Relaxed structures from a DFT study of Ru on Co's site at the prismatic ⟨a⟩ edge dislocation in Co (P63/mmc)

They can include metastable forms and reference structures, such as a clean host or a free molecule. Learned potentials proposed many of the starting structures, and made any amorphous part.

The defect in the dipole's cell (Co647Ru, net moment 1072.4 μB), relaxed in RPBE with the first 422 atoms held:
648
Lattice="34.2018 0 0 1.196 26.1624 0 0 0 8.156" pbc="T T T"
Co 17.907 1.325 0.001
Co 15.282 1.448 0.001
Co 33.582 1.363 0.001
Co 2.027 1.491 0.001
Co 4.681 1.609 0.001
Co 12.645 1.569 0.001
Co 7.336 1.68 0.001
Co 10.004 1.654 0.001
Co 21.863 3.33 0.001
Co 29.584 3.343 0.001
Co 19.279 3.416 0.001
Co 32.184 3.433 0.001
Co 0.604 3.548 0.001
Co 16.681 3.523 0.001
Co 14.055 3.643 0.001
Co 3.256 3.677 0.001
Co 5.948 3.788 0.001
Co 8.689 3.794 0.001
Co 11.393 3.764 0.001
Co 20.625 5.539 0.001
Co 23.17 5.476 0.001
Co 25.712 5.454 0
Co 28.258 5.478 0
Co 30.814 5.542 0
Co 18.069 5.632 0.001
Co 33.387 5.639 0
Co 15.489 5.74 0.001
Co 1.791 5.756 0
Co 4.462 5.893 0
Co 12.86 5.859 0.001
Co 7.307 5.96 0.001
Co 10.089 5.976 0.001
Co 24.451 7.643 0
Co 26.961 7.641 0
Co 21.945 7.691 0.001
Co 29.471 7.686 0
Co 19.448 7.778 0.001
Co 31.973 7.774 0
Co 16.964 7.889 0.001
Co 34.456 7.896 0.001
Co 14.511 8.026 0.001
Co 2.693 8.055 0.001
Co 12.108 8.194 0.001
Co 5.075 8.252 0.001
Co 7.418 8.374 0.002
Co 9.756 8.363 0.001
Co 25.699 9.824 0
Co 28.177 9.848 0
Co 20.755 9.941 0.001
Co 23.222 9.857 0
Co 30.647 9.928 0
Co 33.101 10.05 0.001
Co 18.301 10.056 0.001
Co 1.332 10.203 0.001
Co 15.864 10.191 0.001
Co 13.442 10.341 0.001
Co 3.75 10.373 0.001
Co 6.172 10.517 0.001
Co 11.025 10.488 0.001
Co 8.597 10.565 0.001
Co 19.579 12.227 0.001
Co 17.148 12.363 0.001
Co 34.24 12.359 0.001
Co 2.466 12.515 0.001
Co 14.72 12.501 0.001
Co 4.905 12.645 0.001
Co 12.286 12.629 0.001
Co 7.365 12.718 0.001
Co 9.833 12.71 0.001
Co 18.404 14.535 0.001
Co 1.202 14.665 0.001
Co 15.973 14.668 0.001
Co 3.648 14.791 0.001
Co 13.531 14.785 0.001
Co 6.114 14.875 0.001
Co 8.594 14.902 0.001
Co 11.071 14.87 0.001
Co 17.246 16.829 0.001
Co 2.369 16.935 0.001
Co 14.794 16.94 0.001
Co 4.845 17.024 0.001
Co 12.322 17.026 0.001
Co 7.337 17.072 0.001
Co 9.833 17.072 0.001
Co 16.109 19.079 0.001
Co 3.535 19.158 0.001
Co 6.054 19.223 0.001
Co 8.577 19.248 0.001
Co 11.097 19.229 0.001
Co 13.61 19.169 0.001
Co 4.732 21.344 0.001
Co 14.95 21.284 0.001
Co 7.291 21.399 0.001
Co 9.845 21.406 0.001
Co 12.396 21.365 0.001
Co 3.377 23.429 0.001
Co 16.319 23.366 0.001
Co 5.975 23.517 0.001
Co 11.141 23.542 0.001
Co 13.726 23.47 0.001
Co 8.561 23.56 0.001
Co 17.711 25.425 0.001
Co 1.986 25.481 0.001
Co 15.089 25.548 0.001
Co 4.62 25.599 0.001
Co 12.473 25.646 0.001
Co 7.243 25.683 0.001
Co 9.857 25.705 0.001
Co 16.566 0.744 2.04
Co 0.731 0.806 2.04
Co 3.376 0.924 2.04
Co 13.939 0.867 2.04
Co 6.025 1.021 2.04
Co 8.662 1.047 2.04
Co 11.309 0.97 2.04
Co 20.552 2.698 2.04
Co 30.901 2.732 2.04
Co 17.96 2.802 2.04
Co 33.513 2.845 2.04
Co 15.352 2.922 2.04
Co 1.942 2.969 2.04
Co 12.724 3.042 2.04
Co 4.597 3.087 2.04
Co 10.064 3.137 2.04
Co 7.308 3.195 2.04
Co 21.884 4.802 2.04
Co 24.435 4.759 2.039
Co 26.988 4.764 2.04
Co 29.547 4.817 2.04
Co 19.329 4.884 2.04
Co 32.116 4.905 2.04
Co 0.498 5.011 2.04
Co 16.766 4.986 2.04
Co 3.113 5.12 2.04
Co 14.178 5.092 2.04
Co 5.794 5.2 2.04
Co 8.76 5.176 2.04
Co 11.54 5.184 2.04
Co 23.183 6.936 2.039
Co 25.704 6.915 2.039
Co 28.227 6.94 2.039
Co 20.671 6.998 2.04
Co 30.746 7.003 2.039
Co 18.172 7.089 2.04
Co 33.251 7.098 2.04
Co 1.523 7.213 2.04
Co 15.695 7.195 2.04
Co 3.937 7.349 2.04
Co 13.263 7.314 2.04
Co 10.896 7.438 2.04
Co 6.281 7.463 2.041
Co 8.582 7.479 2.041
Co 21.96 9.141 2.04
Co 24.448 9.093 2.039
Co 26.944 9.091 2.039
Co 29.437 9.137 2.039
Co 19.489 9.227 2.04
Co 31.914 9.225 2.04
Co 17.037 9.339 2.04
Co 34.367 9.346 2.04
Co 2.593 9.495 2.04
Co 14.605 9.47 2.04
Co 12.192 9.616 2.04
Co 5.001 9.655 2.04
Co 9.791 9.741 2.04
Co 7.399 9.761 2.041
Co 20.752 11.383 2.04
Co 18.31 11.501 2.04
Co 33.081 11.494 2.04
Co 1.31 11.644 2.04
Co 15.879 11.634 2.04
Co 3.734 11.798 2.04
Co 13.454 11.774 2.04
Co 6.161 11.919 2.04
Co 11.028 11.897 2.04
Co 8.596 11.958 2.04
Co 17.136 13.806 2.04
Co 14.705 13.942 2.04
Co 2.472 13.952 2.04
Co 4.911 14.076 2.04
Co 7.362 14.142 2.04
Co 9.819 14.136 2.04
Co 12.267 14.062 2.04
Co 15.982 16.112 2.04
Co 3.635 16.233 2.04
Co 13.528 16.227 2.04
Co 6.105 16.314 2.04
Co 8.584 16.34 2.04
Co 11.061 16.309 2.04
Co 14.834 18.39 2.04
Co 4.811 18.475 2.04
Co 7.321 18.523 2.04
Co 9.83 18.522 2.04
Co 12.336 18.475 2.04
Co 16.21 20.536 2.04
Co 3.465 20.619 2.04
Co 13.654 20.628 2.04
Co 6.022 20.685 2.04
Co 8.568 20.71 2.04
Co 11.11 20.689 2.04
Co 4.695 22.818 2.04
Co 12.416 22.836 2.04
Co 14.999 22.752 2.04
Co 7.276 22.873 2.04
Co 9.846 22.879 2.04
Co 16.37 24.843 2.04
Co 3.33 24.912 2.04
Co 5.953 25.005 2.04
Co 8.555 25.049 2.04
Co 11.148 25.03 2.04
Co 13.756 24.95 2.04
Co 17.907 1.325 4.079
Co 15.282 1.448 4.079
Co 33.582 1.363 4.079
Co 2.027 1.491 4.079
Co 4.681 1.609 4.079
Co 12.645 1.569 4.079
Co 7.336 1.68 4.079
Co 10.004 1.654 4.079
Co 21.863 3.33 4.079
Co 29.584 3.343 4.079
Co 19.279 3.416 4.079
Co 32.184 3.433 4.079
Co 0.604 3.548 4.078
Co 16.681 3.523 4.079
Co 14.055 3.643 4.079
Co 3.256 3.677 4.079
Co 5.948 3.788 4.079
Co 8.689 3.794 4.079
Co 11.393 3.764 4.079
Co 20.625 5.539 4.079
Co 23.17 5.476 4.079
Co 25.712 5.454 4.078
Co 28.258 5.478 4.078
Co 30.814 5.542 4.078
Co 18.069 5.632 4.079
Co 33.387 5.639 4.078
Co 15.489 5.74 4.079
Co 1.791 5.756 4.078
Co 4.462 5.893 4.078
Co 12.86 5.859 4.079
Co 7.307 5.96 4.079
Co 10.089 5.976 4.079
Co 24.451 7.643 4.078
Co 26.961 7.641 4.078
Co 21.945 7.691 4.079
Co 29.471 7.686 4.078
Co 19.448 7.778 4.079
Co 31.973 7.774 4.078
Co 16.964 7.889 4.079
Co 34.456 7.897 4.079
Co 14.511 8.026 4.079
Co 2.693 8.055 4.079
Co 12.108 8.194 4.079
Co 5.075 8.252 4.079
Co 7.418 8.374 4.08
Co 9.756 8.363 4.079
Co 25.699 9.824 4.078
Co 28.177 9.848 4.078
Co 20.755 9.941 4.079
Co 23.222 9.857 4.078
Co 30.647 9.928 4.078
Co 33.101 10.05 4.079
Co 18.301 10.056 4.079
Co 1.332 10.203 4.079
Co 15.864 10.191 4.079
Co 13.442 10.341 4.079
Co 3.75 10.373 4.079
Co 6.172 10.517 4.079
Co 11.025 10.488 4.079
Co 8.597 10.565 4.079
Co 19.579 12.227 4.079
Co 17.148 12.363 4.079
Co 34.24 12.359 4.079
Co 2.466 12.515 4.079
Co 14.72 12.501 4.079
Co 4.905 12.645 4.079
Co 12.286 12.629 4.079
Co 7.365 12.718 4.079
Co 9.833 12.71 4.079
Co 18.404 14.535 4.079
Co 1.202 14.665 4.079
Co 15.973 14.668 4.079
Co 3.648 14.791 4.079
Co 13.531 14.785 4.079
Co 6.114 14.875 4.079
Co 8.594 14.902 4.079
Co 11.071 14.87 4.079
Co 17.246 16.829 4.079
Co 2.369 16.935 4.079
Co 14.794 16.94 4.079
Co 4.845 17.024 4.079
Co 12.322 17.026 4.079
Co 7.337 17.072 4.079
Co 9.833 17.072 4.079
Co 16.109 19.079 4.079
Co 3.535 19.158 4.079
Co 6.054 19.223 4.079
Co 8.577 19.248 4.079
Co 11.097 19.229 4.079
Co 13.61 19.169 4.079
Co 4.732 21.344 4.079
Co 14.95 21.284 4.079
Co 7.291 21.399 4.079
Co 9.845 21.406 4.079
Co 12.396 21.365 4.079
Co 3.377 23.429 4.079
Co 16.319 23.366 4.079
Co 5.975 23.517 4.079
Co 11.141 23.542 4.079
Co 13.726 23.47 4.079
Co 8.561 23.56 4.079
Co 17.711 25.425 4.079
Co 1.986 25.481 4.079
Co 15.089 25.548 4.079
Co 4.62 25.599 4.079
Co 12.473 25.646 4.079
Co 7.243 25.683 4.079
Co 9.857 25.705 4.079
Co 16.566 0.744 6.118
Co 0.731 0.806 6.118
Co 3.376 0.924 6.118
Co 13.939 0.867 6.118
Co 6.025 1.021 6.118
Co 8.662 1.047 6.118
Co 11.309 0.97 6.118
Co 20.552 2.698 6.118
Co 30.901 2.732 6.118
Co 17.96 2.802 6.118
Co 33.513 2.845 6.118
Co 15.352 2.922 6.118
Co 1.942 2.969 6.118
Co 12.724 3.042 6.118
Co 4.597 3.087 6.118
Co 10.064 3.137 6.118
Co 7.308 3.195 6.118
Co 21.884 4.802 6.118
Co 24.435 4.759 6.117
Co 26.988 4.764 6.118
Co 29.547 4.817 6.118
Co 19.329 4.884 6.118
Co 32.116 4.905 6.118
Co 0.498 5.011 6.118
Co 16.766 4.986 6.118
Co 3.113 5.12 6.118
Co 14.178 5.092 6.118
Co 5.794 5.2 6.118
Co 8.76 5.176 6.118
Co 11.54 5.184 6.118
Co 23.183 6.936 6.117
Co 25.704 6.915 6.117
Co 28.227 6.94 6.117
Co 20.671 6.998 6.118
Co 30.746 7.003 6.117
Co 18.172 7.089 6.118
Co 33.251 7.098 6.118
Co 1.523 7.213 6.118
Co 15.695 7.195 6.118
Co 3.937 7.349 6.118
Co 13.263 7.314 6.118
Co 10.896 7.438 6.118
Co 6.281 7.463 6.119
Co 8.582 7.479 6.119
Co 21.96 9.141 6.118
Co 24.448 9.093 6.117
Co 26.944 9.091 6.117
Co 29.437 9.137 6.117
Co 19.489 9.227 6.118
Co 31.914 9.225 6.118
Co 17.037 9.339 6.118
Co 34.367 9.346 6.118
Co 2.593 9.495 6.118
Co 14.605 9.47 6.118
Co 12.192 9.616 6.118
Co 5.001 9.655 6.118
Co 9.791 9.741 6.118
Co 7.399 9.761 6.119
Co 20.752 11.383 6.118
Co 18.31 11.501 6.118
Co 33.081 11.494 6.118
Co 1.31 11.644 6.118
Co 15.879 11.634 6.118
Co 3.734 11.798 6.118
Co 13.454 11.774 6.118
Co 6.161 11.919 6.118
Co 11.028 11.897 6.118
Co 8.596 11.958 6.118
Co 17.136 13.806 6.118
Co 14.705 13.942 6.118
Co 2.472 13.952 6.118
Co 4.911 14.076 6.118
Co 7.362 14.142 6.118
Co 9.819 14.136 6.118
Co 12.267 14.062 6.118
Co 15.982 16.112 6.118
Co 3.635 16.233 6.118
Co 13.528 16.227 6.118
Co 6.105 16.314 6.118
Co 8.584 16.34 6.118
Co 11.061 16.309 6.118
Co 14.834 18.39 6.118
Co 4.811 18.475 6.118
Co 7.321 18.523 6.118
Co 9.83 18.522 6.118
Co 12.336 18.475 6.118
Co 16.21 20.536 6.118
Co 3.465 20.619 6.118
Co 13.654 20.628 6.118
Co 6.022 20.685 6.118
Co 8.568 20.71 6.118
Co 11.11 20.689 6.118
Co 4.695 22.818 6.118
Co 12.416 22.836 6.118
Co 14.999 22.752 6.118
Co 7.276 22.873 6.118
Co 9.846 22.879 6.118
Co 16.37 24.843 6.118
Co 3.33 24.912 6.118
Co 5.953 25.005 6.118
Co 8.555 25.049 6.118
Co 11.148 25.03 6.118
Co 13.756 24.95 6.118
Co 23.135 1.129 0
Co 25.722 1.1 0.001
Co 28.316 1.144 0.001
Co 20.518 1.224 0.001
Co 30.946 1.249 0
Co 24.435 3.282 0
Co 27.001 3.286 0.001
Co 24.463 12.03 0
Co 26.92 12.021 0
Co 22.016 12.108 0.001
Co 29.372 12.083 0
Co 31.811 12.205 0
Co 25.688 14.207 0
Co 28.123 14.239 -0.001
Co 23.256 14.276 0.001
Co 20.83 14.398 0.001
Co 30.551 14.359 0.001
Co 32.975 14.514 0.001
Co 24.498 16.435 0.001
Co 29.288 16.502 0.003
Co 22.095 16.56 0
Co 19.68 16.699 0.001
Co 31.695 16.663 0
Co 34.121 16.812 0.001
Co 23.401 18.734 0.002
Co 30.36 18.807 0.003
Co 21.025 18.856 0.001
Co 32.77 18.946 0.001
Co 18.586 18.971 0.001
Co 1.036 19.062 0.001
Co 22.68 20.988 0.002
Co 31.198 21.041 0.002
Co 20.076 21.077 0.001
Co 17.506 21.182 0.001
Co 33.794 21.151 0.001
Co 2.167 21.258 0.001
Co 26.943 22.866 0.013
Co 21.523 23.141 0
Co 32.351 23.199 0
Co 18.914 23.251 0.001
Co 34.972 23.319 0.001
Co 25.618 25.09 0.001
Co 28.233 25.103 0.001
Co 22.95 25.209 0
Co 30.905 25.238 0
Co 20.326 25.311 0
Co 33.551 25.36 0.001
Co 24.421 0.447 2.04
Co 21.799 0.527 2.04
Co 27.029 0.462 2.04
Co 19.184 0.626 2.04
Co 29.659 0.564 2.04
Co 32.292 0.683 2.04
Co 23.14 2.62 2.04
Co 25.718 2.596 2.04
Co 28.3 2.638 2.04
Co 23.211 11.298 2.039
Co 25.687 11.263 2.039
Co 28.168 11.287 2.039
Co 30.635 11.368 2.039
Co 26.918 13.444 2.039
Co 21.999 13.543 2.04
Co 24.449 13.457 2.039
Co 29.38 13.512 2.039
Co 31.819 13.643 2.04
Co 19.565 13.669 2.04
Co 34.246 13.799 2.04
Co 25.689 15.597 2.039
Co 28.12 15.636 2.039
Co 23.262 15.689 2.039
Co 20.845 15.833 2.04
Co 30.54 15.785 2.039
Co 18.421 15.979 2.04
Co 32.956 15.954 2.04
Co 1.185 16.107 2.04
Co 24.547 17.817 2.039
Co 26.883 17.76 2.039
Co 29.219 17.911 2.039
Co 22.185 17.986 2.04
Co 19.775 18.144 2.04
Co 31.602 18.101 2.04
Co 17.317 18.277 2.04
Co 34.037 18.26 2.04
Co 2.312 18.385 2.04
Co 24.079 20.187 2.039
Co 21.383 20.308 2.04
Ru 26.95 20.256 2.041
Co 29.861 20.266 2.04
Co 18.774 20.424 2.04
Co 32.506 20.399 2.04
Co 35.102 20.52 2.04
Co 22.836 22.416 2.04
Co 25.498 22.385 2.04
Co 28.385 22.398 2.04
Co 20.202 22.527 2.04
Co 31.05 22.489 2.04
Co 17.591 22.645 2.04
Co 33.684 22.612 2.04
Co 2.096 22.728 2.04
Co 24.245 24.528 2.04
Co 26.929 24.457 2.04
Co 21.613 24.609 2.04
Co 29.611 24.561 2.04
Co 18.989 24.724 2.04
Co 32.26 24.676 2.04
Co 34.899 24.799 2.04
Co 23.135 1.129 4.079
Co 25.723 1.1 4.079
Co 28.316 1.144 4.079
Co 20.518 1.224 4.08
Co 30.946 1.249 4.079
Co 24.435 3.282 4.079
Co 27.001 3.286 4.079
Co 24.463 12.03 4.079
Co 26.92 12.021 4.078
Co 22.016 12.108 4.079
Co 29.372 12.083 4.078
Co 31.811 12.206 4.079
Co 25.688 14.207 4.079
Co 28.123 14.24 4.079
Co 23.256 14.276 4.078
Co 20.83 14.398 4.079
Co 30.551 14.359 4.078
Co 32.975 14.514 4.079
Co 24.498 16.435 4.077
Co 26.891 16.397 4.08
Co 29.288 16.502 4.076
Co 22.095 16.56 4.079
Co 19.68 16.699 4.079
Co 31.695 16.663 4.079
Co 34.121 16.812 4.079
Co 23.402 18.734 4.077
Co 25.724 18.683 4.084
Co 28.019 18.691 4.093
Co 30.36 18.807 4.077
Co 21.025 18.856 4.078
Co 32.77 18.946 4.079
Co 18.586 18.971 4.079
Co 1.036 19.062 4.079
Co 28.572 20.944 4.093
Co 22.679 20.988 4.078
Co 25.325 20.961 4.094
Co 31.198 21.042 4.078
Co 20.076 21.077 4.079
Co 17.506 21.182 4.079
Co 33.794 21.151 4.079
Co 2.167 21.258 4.079
Co 26.943 22.865 4.067
Co 21.523 23.141 4.08
Co 24.156 23.053 4.082
Co 29.706 23.077 4.082
Co 32.351 23.199 4.08
Co 18.914 23.251 4.079
Co 34.972 23.319 4.079
Co 25.618 25.09 4.078
Co 28.233 25.103 4.078
Co 22.95 25.21 4.079
Co 30.905 25.238 4.079
Co 20.326 25.311 4.079
Co 33.551 25.36 4.08
Co 24.422 0.444 6.118
Co 21.802 0.523 6.118
Co 27.028 0.458 6.118
Co 19.185 0.625 6.118
Co 29.656 0.56 6.118
Co 32.291 0.682 6.118
Co 23.14 2.619 6.118
Co 25.718 2.595 6.118
Co 28.3 2.637 6.118
Co 23.211 11.298 6.117
Co 25.687 11.264 6.117
Co 28.168 11.287 6.117
Co 30.635 11.368 6.117
Co 26.918 13.446 6.117
Co 21.999 13.543 6.118
Co 24.45 13.459 6.117
Co 29.379 13.514 6.117
Co 31.819 13.643 6.118
Co 19.565 13.669 6.118
Co 34.246 13.799 6.118
Co 25.691 15.605 6.117
Co 28.117 15.645 6.117
Co 23.263 15.688 6.117
Co 20.846 15.833 6.118
Co 30.539 15.783 6.117
Co 18.421 15.979 6.118
Co 32.956 15.954 6.118
Co 1.185 16.107 6.118
Co 24.543 17.812 6.117
Co 26.881 17.8 6.117
Co 29.227 17.899 6.117
Co 22.185 17.987 6.117
Co 19.776 18.145 6.118
Co 31.603 18.102 6.118
Co 17.317 18.277 6.118
Co 34.036 18.26 6.118
Co 2.312 18.385 6.118
Co 24.078 20.178 6.118
Co 26.949 20.246 6.117
Co 21.383 20.309 6.118
Co 29.86 20.255 6.118
Co 18.774 20.424 6.118
Co 32.506 20.4 6.118
Co 35.101 20.52 6.118
Co 22.844 22.41 6.118
Co 25.538 22.358 6.117
Co 28.346 22.368 6.118
Co 20.203 22.526 6.118
Co 31.041 22.482 6.118
Co 17.591 22.645 6.118
Co 33.683 22.612 6.118
Co 2.097 22.728 6.118
Co 26.93 24.447 6.118
Co 24.256 24.516 6.118
Co 29.6 24.549 6.118
Co 21.616 24.606 6.118
Co 18.989 24.723 6.118
Co 32.256 24.672 6.118
Co 34.899 24.799 6.118
Co 28.019 18.692 8.142
Co 28.571 20.944 8.143
Co 25.326 20.962 8.141
Co 26.891 16.397 8.154
Co 25.724 18.683 8.151
Co 24.156 23.052 8.154
Co 29.706 23.077 8.154
